Relaxed structures: amorphous Ge38S33Te29

A learned potential made each cell by melting and quenching, and DFT then relaxed it at 0 K.

A cell of the glass, with its volume free (Ge38S33Te29), relaxed in r2SCAN+rVV10:
100
Lattice="14.3489 0 0 0 14.3489 0 0 0 14.3489" pbc="T T T"
S 9.681 4.068 0.206
S 1.174 1.049 0.41
Te 7.999 0.844 0.603
S 11.784 1.301 0.644
S 11.371 7.245 0.732
Te 5.652 4.274 1.011
Ge 4.691 11.217 0.991
Ge 13.554 7.11 1.075
Ge 13.652 0.472 1.533
Ge 7.962 3.26 1.583
S 13.365 12.647 1.793
Ge 11.003 12.692 1.786
Te 0.12 4.786 1.867
S 8.347 7.012 1.9
Te 7.04 10.775 1.994
S 10.53 10.403 2.489
Te 2.701 11.473 2.55
Te 14.285 8.957 2.767
Ge 7.122 8.395 3.109
Ge 5.456 5.398 3.349
S 4.984 7.589 3.273
S 13.753 1.585 3.469
Ge 11.925 9.177 3.831
Ge 8.154 3.317 4.037
Te 6.673 1.173 4.245
Te 10.303 14.037 4.234
S 2.673 1.317 4.281
S 11.096 7.167 4.274
Te 10.689 3.583 4.446
S 3.681 4.48 4.379
Ge 4.318 10.677 4.612
Ge 9.466 11.39 4.673
S 7.148 5.155 4.799
Ge 12.847 14.332 4.817
Ge 4.458 2.445 4.99
S 7.895 8.887 5.128
Te 0.218 12.268 5.299
S 4.504 12.916 5.434
Ge 2.423 13.834 5.595
Ge 13.791 4.714 5.9
Te 2.03 9.906 6.018
Te 11.776 10.615 6.034
Ge 9.866 7.997 6.122
S 1.054 3.072 6.783
S 0.78 6.426 6.783
S 12.546 1.013 6.938
Ge 11.007 2.691 6.862
Te 7.694 12.449 7.072
S 4.888 2.444 7.193
Te 4.831 8.103 7.269
Te 8.812 5.799 7.73
Ge 1.971 4.891 7.831
Ge 4.773 13.737 7.833
S 2.382 14.279 7.797
S 12.302 4.277 7.914
Ge 4.454 4.464 8.091
Te 8.845 2.213 8.188
Ge 6.32 6.189 8.237
Ge 2.272 10.748 8.49
Ge 13.909 2.515 8.592
Te 8.216 10.09 8.586
S 4.312 11.615 8.882
Ge 8.939 13.967 8.858
Te 0.312 12.362 9.128
S 10.967 13.111 9.227
Ge 5.596 9.514 9.429
S 1.007 4.783 9.909
Te 2.324 8.749 10.167
S 4.538 3.838 10.265
Ge 8.796 7.942 10.537
Te 13.232 10.395 10.503
Ge 10.463 11.267 10.558
Te 6.326 6.861 10.789
Te 5.206 0.451 10.916
S 1.983 1.391 11.122
Ge 2.502 3.571 11.072
Te 7.785 13.771 11.248
Te 10.465 5.934 11.439
S 10.614 1.807 11.732
Ge 6.047 10.462 11.796
S 13.444 14.184 11.918
S 7.464 3.59 12.032
S 2.377 12.489 12.123
Ge 4.629 12.555 12.11
Ge 2.094 10.31 12.314
S 13.625 3.387 12.52
Ge 0.376 1.457 12.702
Ge 11.432 8.097 12.929
Ge 11.56 0.232 13.024
Ge 8.423 5.422 13.034
Te 0.258 7.182 13.005
Ge 8.969 2.351 13.098
Te 8.8 9.062 13.069
S 2.78 4.213 13.184
Te 13.994 10.568 13.223
Te 10.312 12.338 13.158
Te 4.231 9.244 13.529
Ge 0.649 4.724 13.701
Ge 7.097 7.255 14.292
S 5.146 13.118 14.265

A cell of the glass, with its volume free (Ge38S33Te29), relaxed in r2SCAN+rVV10:
100
Lattice="14.3521 0 0 0 14.3521 0 0 0 14.3521" pbc="T T T"
Te 0.791 1.656 0.069
Ge 4 11.457 0.087
Te 8.096 2.058 0.31
Ge 7.382 13.756 0.272
S 13.082 10.1 0.388
S 13.44 6.438 0.529
Ge 0.157 8.402 0.628
Te 2.521 4.867 1.012
Te 1.479 12.159 1.06
Ge 8.989 11.956 1.217
Te 4.913 13.79 1.251
Te 6.412 5.306 1.494
S 4.239 10.003 2.13
Ge 12.78 12.804 2.147
Ge 7.642 9.001 2.347
Ge 1.705 0.345 2.378
S 10.048 5.531 2.433
S 1.061 8.367 2.644
Te 10.327 13.756 2.713
Ge 4.342 4.559 2.812
Te 10.569 9.351 2.851
Ge 2.093 10.359 2.875
S 13.874 0.184 3.334
S 4.657 2.383 3.329
Ge 4.888 12.021 3.41
S 12 2.721 3.516
Te 7.478 11.424 3.493
S 8.476 2.526 3.827
S 1.142 3.401 3.908
Ge 9.578 7.154 3.913
Ge 10.169 3.916 3.996
S 13.361 11.207 4.096
Te 7.109 7.406 4.515
Te 13.43 6.347 4.636
Ge 13.475 3.784 4.792
S 3.902 5.572 4.788
Ge 11.366 10.562 5.101
S 2.158 13.214 5.213
Ge 2.229 11.034 5.314
Te 6.303 0.006 5.399
Ge 14.052 13.265 5.416
Ge 5.091 2.333 5.523
Ge 2.413 4.129 5.626
Ge 11.131 6.708 5.695
Te 4.332 9.562 5.849
Te 10.514 12.899 5.936
Ge 8.299 2.048 6.148
S 10.221 4.67 6.14
S 6.552 3.606 6.527
S 3.194 2.312 6.666
S 13.399 2.637 6.73
Te 0.334 10.317 6.971
S 1.527 5.386 7.228
Te 11.376 8.841 7.209
Te 8.083 9.787 7.382
Ge 5.733 10.716 7.689
Ge 5.885 13.158 7.722
Ge 0.103 3.95 8.201
Te 11.222 12.182 8.57
S 4.024 13.98 8.664
S 7.756 13.62 8.816
Te 0.291 0.14 9.02
S 13.079 5.531 9.002
Ge 8.751 11.576 9.249
Te 9.652 5.861 9.283
Ge 1.462 10.752 9.289
S 11.587 2.216 9.66
S 1.951 8.535 9.761
Te 1.3 2.519 10.001
Te 5.513 6.15 10.016
Ge 3.398 12.249 9.964
Ge 11.554 4.353 10.162
Te 5.208 10.421 10.244
Te 7.728 2.49 10.267
S 14.166 11.215 10.735
Ge 10.006 0.917 10.778
Ge 7.7 5.089 10.765
S 8.832 8.758 10.894
Ge 0.504 13.295 11.31
S 13.011 8.112 11.604
Ge 1.06 7.999 11.674
Ge 8.216 10.916 11.656
S 1.045 5.767 11.858
S 2.706 13.185 11.892
Ge 4.408 7.033 12.269
S 11.896 4.467 12.428
Te 10.832 11.713 12.41
S 6.869 13.782 12.371
Ge 6.606 1.66 12.48
Ge 13.329 6.083 12.682
Ge 8.391 7.76 12.803
S 8.247 5.477 12.888
Te 4.267 2.51 13.067
Ge 11.631 9.447 13.183
Te 13.391 14.154 13.311
Te 10.542 1.356 13.475
S 1.843 8.869 13.554
Te 6.122 8.663 13.662
Ge 4.707 5.037 13.839
S 10.249 7.967 14.131

A cell of the glass, with its volume free (Ge38S33Te29), relaxed in r2SCAN+rVV10:
100
Lattice="14.3879 0 0 0 14.3879 0 0 0 14.3879" pbc="T T T"
Ge 7.944 0.167 0.068
Te 13.602 9.006 0.098
S 2.797 0.834 0.363
S 8.13 12.344 0.435
S 9.696 1.195 0.909
S 11.951 12.791 0.886
Te 13.873 1.498 1.149
S 6.236 1.037 1.27
S 1.74 12.002 1.262
Ge 12.562 3.854 1.392
S 3.006 4.38 1.422
Ge 1.015 9.9 1.641
Ge 9.954 12.117 1.669
S 10.022 9.879 1.813
S 13.986 5.453 1.916
S 2.755 8.515 1.949
Ge 2.091 2.372 2.024
S 10.953 3.64 2.949
Ge 12.511 7.121 2.894
Te 6.457 8.013 3.489
S 9.955 13.226 3.61
S 5.906 4.562 3.776
Te 3.543 1.165 3.883
Te 14.222 9.49 3.964
S 6.746 11.803 4.103
Ge 2.312 8.526 4.178
Ge 12.135 4.103 4.821
Te 0.019 2.871 4.874
Ge 5.134 2.869 5.03
Ge 8.772 11.941 5.002
S 13.446 13.325 4.977
Te 7.482 1.692 5.074
Te 2.408 6.14 5.11
S 12.451 6.263 5.093
Ge 5.883 9.958 5.054
Ge 5.965 6.212 5.321
Te 10.213 9.825 5.297
Te 3.39 10.542 5.443
Ge 13.767 0.749 6.219
Te 8.631 6.254 6.509
Ge 0.28 12.071 6.514
Te 10.734 3.597 6.974
S 8.86 12.833 7.036
Ge 7.365 0.127 7.089
Ge 4.159 6.417 7.146
Ge 8.669 8.847 7.116
S 5.283 13.646 7.108
Te 3.927 3.683 7.204
S 6.557 9.603 7.17
S 12.705 8.396 7.372
Te 11.43 0.971 7.542
Te 1.423 0.009 7.611
Te 0.132 4.97 8.079
Ge 6.758 3.189 8.62
Ge 14.204 7.44 8.783
Te 12.838 12.172 8.803
S 1.71 8.616 8.866
S 7.919 1.145 8.995
Ge 8.37 5.234 9.042
Ge 12.007 9.702 9.061
Ge 5.253 12.945 9.221
Te 9.449 9.616 9.453
S 3.819 11.271 9.509
Ge 1.189 12.234 9.681
S 6.91 6.863 9.832
S 7.031 12.049 10.11
S 4.481 0.363 10.331
Te 10.662 5.941 10.316
Ge 11.347 2.022 10.35
Ge 0.305 3.816 10.399
S 2.394 2.927 10.59
S 13.648 1.87 10.675
Ge 0.992 9.817 10.69
S 3.616 6.279 10.802
S 6.047 3.428 10.894
Ge 5.493 10.443 10.994
Te 13.114 8.244 11.058
Ge 5.713 5.588 11.178
Te 11.176 14.049 11.688
Ge 2.793 4.605 12.034
Te 0.97 13.396 12.149
Ge 5.462 0.085 12.277
S 7.677 0.391 12.257
S 10.833 10.68 12.55
Te 0.338 5.236 12.622
Ge 9.46 6.5 12.591
Te 2.641 9.232 12.675
Te 7.799 8.556 12.864
Ge 1.105 1.66 13.046
Te 11.49 3.807 13.351
Ge 12.859 11.435 13.405
Te 5.06 12.104 13.394
Ge 2.462 11.712 13.52
Te 8.76 4.299 13.807
Te 5.926 5.956 13.826
Ge 4.802 1.624 14.039
Ge 4.213 4.008 13.98
S 11.035 7.285 14.023
Ge 9.998 9.274 14.037
Ge 11.574 0.564 14.127

A cell of the glass, with its volume free (Ge38S33Te29), relaxed in r2SCAN+rVV10:
100
Lattice="14.2384 0 0 0 14.2384 0 0 0 14.2384" pbc="T T T"
S 4.891 3.038 0.215
Te 5.706 13.241 0.196
S 14.139 7.579 0.344
Ge 13.066 5.648 0.966
Te 9.714 7.644 0.987
Ge 7.142 2.761 1.268
S 7.04 5.088 1.334
Ge 4.259 11.357 1.337
S 3.705 6.591 1.576
Te 6.435 9.941 1.56
Te 11.339 2.725 1.717
Te 0.94 4.004 1.731
S 10.194 13.587 2.041
Te 12.284 10.36 2.304
Ge 3.916 3.355 2.507
Ge 8.752 5.832 2.542
Te 0.109 13.977 2.512
Ge 13.594 2.187 2.893
S 3.35 1.116 3.001
Ge 12.079 12.802 2.994
Ge 10.675 4.547 3.378
S 6.617 13.567 3.396
Te 12.492 6.434 3.517
S 1.226 8.564 3.498
Te 3.118 12.089 3.572
Ge 2.803 6.802 3.708
Te 6.327 3.053 3.987
Ge 5.126 0.761 4.296
Ge 0.492 4.844 4.523
S 8.78 11.249 4.556
Te 7.965 7.072 4.656
Ge 2.527 9.849 4.706
S 13.745 2.794 5.002
Te 4.657 8.421 5.151
S 11.947 13.15 5.206
S 10.126 3.669 5.334
Ge 7.567 12.954 5.309
S 11.602 9.618 5.817
Ge 10.546 11.567 5.872
S 8.618 0.598 5.957
Te 3.786 4.072 6.235
Ge 9.255 5.492 6.274
Ge 4.615 13.898 6.509
S 6.006 12.134 6.703
S 0.993 0.451 6.914
Te 1.334 10.668 6.9
S 11.161 6.439 7.048
Ge 0.371 7.056 7.22
Ge 4.704 6.546 7.25
Ge 2.426 13.013 7.365
Ge 10.51 8.534 7.454
S 14.233 4.714 7.726
Te 7.952 8.926 7.653
Ge 9.756 0.043 7.81
S 11.667 1.271 7.866
Te 7.49 4.404 7.865
S 9.72 12.059 7.899
Ge 2.169 4.637 8.128
S 5.208 1.041 8.166
Ge 13.556 0.131 8.403
S 2.51 6.877 8.441
Te 13.232 11.898 8.908
Ge 13.277 7.638 9.379
S 11.472 9.061 9.403
Te 4.907 9.811 9.417
S 8.563 0.722 9.586
S 10.615 4.349 9.829
Ge 5.686 13.659 9.796
Ge 8.617 5.404 10.004
Te 2.858 12.889 10
Ge 5.648 3.189 10.098
Ge 8.066 7.874 10.057
S 14.021 1.435 10.191
Te 2.916 3.594 10.511
Te 5.512 7.249 10.486
Ge 12.1 5.844 10.623
Ge 1.929 1.067 10.702
Te 11.39 12.417 10.938
S 0.103 8.638 11.129
Ge 10.178 0.523 11.211
S 5.63 1.232 11.517
Te 8.647 9.94 11.535
Ge 6.128 10.919 11.62
Te 6.968 4.687 11.937
Ge 11.556 2.493 12.134
Te 13.86 4.553 12.068
S 10.976 7.137 12.084
S 2.801 6.707 12.468
Ge 0.579 6.957 12.539
S 9.092 13.639 12.914
Te 1.829 0.793 13.295
Te 6.039 8.587 13.322
S 9.889 3.828 13.367
Ge 4.411 1.019 13.497
S 12.362 0.899 13.682
Ge 10.884 5.775 13.828
Te 12.311 11.237 13.865
Ge 3.567 8.019 14.131
Te 2.354 10.324 14.153
Ge 10.946 13.448 14.185

A cell of the glass, with its volume free (Ge38S33Te29), relaxed in r2SCAN+rVV10:
100
Lattice="14.4003 0 0 0 14.4003 0 0 0 14.4003" pbc="T T T"
Te 9.57 7.997 0.029
S 4.356 0.729 0.186
S 12.509 10.133 0.198
S 9.117 12.067 0.238
Ge 5.963 4.301 0.37
Te 3.965 8.236 0.378
Te 1.761 11.59 0.394
Ge 13.457 12.189 0.441
S 12.491 4.048 0.492
Ge 0.314 3.765 0.626
S 5.486 11.665 0.586
Ge 7.006 7.633 0.701
S 0.801 1.545 0.922
Ge 7.221 13.016 1.13
S 7.456 5.483 1.436
S 4.045 3.961 1.53
Te 10.819 0.626 1.786
Ge 4.682 1.873 2.083
Ge 11.694 3.018 2.347
Ge 12.887 9.818 2.407
Ge 1.456 1.854 3.05
Te 7.044 2.228 3.046
S 10.041 4.326 2.991
Ge 1.763 10.957 3
Ge 12.944 12.3 2.955
Te 1.063 4.505 3.135
Te 0.69 8.632 3.098
Te 7.079 8.773 3.192
Ge 9.472 10.088 3.151
Te 11.35 7.905 3.27
S 3.351 0.866 3.582
Te 7.334 12.567 3.703
S 0.602 12.654 3.818
Te 4.078 10.908 4.07
Ge 13.297 3.184 4.219
Te 11.101 13.914 4.295
S 5.771 5.67 4.461
S 0.062 1.312 4.673
Ge 7.888 6.646 4.765
Ge 7.02 0.483 4.913
Ge 9.606 4.118 5.269
S 9.702 10.611 5.426
Ge 12.559 8.143 5.693
Te 9.382 1.272 5.898
S 3.37 3.641 5.972
Te 12.184 4.001 6.321
Ge 5.336 4.651 6.324
Ge 3.913 12.276 6.276
Te 12.875 10.597 6.486
Ge 5.107 0.079 6.552
Te 0.089 6.6 6.679
S 7.423 7.842 6.739
Te 2.212 8.37 6.651
S 10.813 7.259 6.799
Ge 9.329 8.922 6.805
S 6.745 3.026 7.045
Te 5.85 10.905 7.368
Ge 3.576 1.992 7.464
Ge 0.764 10.243 7.698
Te 1.778 12.649 7.683
S 4.932 6.109 7.912
S 1.378 1.782 8.075
Te 6.722 13.377 8.329
S 9.37 4.866 8.516
S 9.439 10.224 8.64
Ge 7.418 3.842 9.091
Te 11.247 13.845 9.412
S 4.189 2.678 9.615
Te 12.308 1.906 9.912
Ge 5.216 5.011 9.867
S 8.219 1.927 10.049
Ge 1.916 2.495 10.137
Te 14.368 9.76 10.135
S 11.459 7.337 10.287
Ge 9.82 8.873 10.341
Ge 9.731 5.941 10.423
Te 3.546 7.526 10.648
Te 0.551 4.641 10.792
S 8.127 7.458 10.779
Ge 10.039 2.543 11.218
Te 3.57 11.839 11.202
Ge 2.204 9.631 11.445
S 1.556 0.868 11.562
S 10.423 10.486 11.771
Te 6.727 13.919 11.797
Ge 10.347 13.437 12.035
S 9.935 4.566 12.158
S 6.897 9.932 12.243
Ge 13.819 1.467 12.398
Te 13.178 13.145 12.393
Ge 5.662 11.724 12.742
S 5.396 5.054 12.758
S 10.217 1.22 12.966
Ge 3.635 6.416 12.982
Ge 1.332 5.323 13.235
Ge 8.839 10.214 13.357
Te 14.096 7.324 13.684
Ge 1.683 9.101 13.8
Ge 6.531 0.602 14.127
S 7.411 2.655 14.134

A cell of the glass, with its volume free (Ge38S33Te29), relaxed in r2SCAN+rVV10:
100
Lattice="14.2352 0 0 0 14.2352 0 0 0 14.2352" pbc="T T T"
Te 0.345 6.951 0.245
S 6.286 2.578 0.536
Te 5.555 6.652 0.482
Ge 8.37 1.736 0.692
S 3.664 12.829 0.871
S 11.68 14.215 0.901
Ge 0.732 4.191 1.233
Ge 5.548 11.395 1.457
Ge 6.555 4.505 1.663
Ge 12.268 7.087 1.652
Te 0.217 11.401 1.674
S 8.694 4.987 2.126
Te 8.409 9.158 2.138
Te 12.218 9.838 2.139
Te 0.499 1.161 2.284
Ge 3.246 1.504 2.268
Ge 6.126 8.093 2.73
Ge 10.494 0.025 2.814
S 8.911 1.588 2.835
Te 11.936 4.297 2.94
S 6.197 13.095 2.986
S 9.749 12.18 3.09
Te 4.153 9.659 3.225
Te 2.825 3.987 3.56
Ge 5.361 4.223 3.795
Te 13.812 7.977 4.006
Ge 8.739 5.491 4.331
Ge 7.864 12.499 4.272
Ge 13.643 2.569 4.396
Te 3.504 14.081 4.497
S 10.137 7.216 4.599
Ge 12.101 6.092 4.83
S 6.117 2.474 4.878
Te 13.894 12.302 4.869
Ge 0.964 0.383 4.995
Te 11.838 0.606 4.957
Te 6.336 6.459 4.967
Te 1.836 10.499 5.036
S 7.686 10.603 5.505
S 8.246 0.036 5.584
Te 1.714 6.615 5.664
Te 9.594 3.585 5.929
Ge 4.112 2.002 6.068
Ge 0.84 4.092 6.694
Te 11.619 9.482 6.686
Ge 5.176 9.355 6.755
Te 3.371 11.287 7.165
Te 12.692 5.594 7.444
Ge 7.586 13.676 7.612
Ge 7.902 11.222 7.693
S 8.566 6.898 7.916
Ge 0.457 7.35 7.869
S 4.23 7.301 8.026
Te 5.107 0.194 8.076
Ge 8.511 4.666 8.078
Te 13.844 9.763 8.338
Te 5.954 4.012 8.474
Ge 10.183 10.608 8.489
Te 1.349 0.149 8.638
S 2.211 4.334 8.654
S 6.269 10.166 8.746
S 8.865 0.845 8.865
S 11.355 12.497 8.867
Te 13.484 1.879 9.167
Ge 2.446 7.455 9.436
Ge 5.592 6.393 9.759
Ge 7.791 7.869 9.893
Te 10.173 3.971 10.032
S 2.147 9.564 10.123
Ge 5.955 1.756 10.213
Ge 0.777 3.754 10.237
Ge 9.902 13.565 10.155
S 10.343 9.372 10.399
S 13.869 5.677 10.665
S 8.173 12.318 10.835
Ge 2.582 0.303 11.002
S 3.809 2.151 11.114
Ge 8.94 6.011 11.322
S 3.765 12.669 11.282
Te 3.558 6.218 11.489
S 10.994 0.357 11.789
Ge 8.355 2.798 11.918
Ge 9.146 10.582 11.883
S 7.249 4.876 12.24
Ge 2.133 8.79 12.374
Ge 1.215 2.882 12.532
S 1.047 0.64 12.608
S 7.352 9.537 12.625
Ge 13.122 5.567 12.782
S 4.115 9.766 13.148
Te 0.56 11.154 13.081
Te 10.738 6.617 13.273
Ge 3.136 11.743 13.262
S 13.394 3.398 13.507
S 10.556 11.299 13.467
Ge 10.198 13.512 13.605
S 9.794 2.97 13.819
S 8.062 13.924 14.049
S 2.578 3.705 14.058
Ge 8.116 7.822 14.076
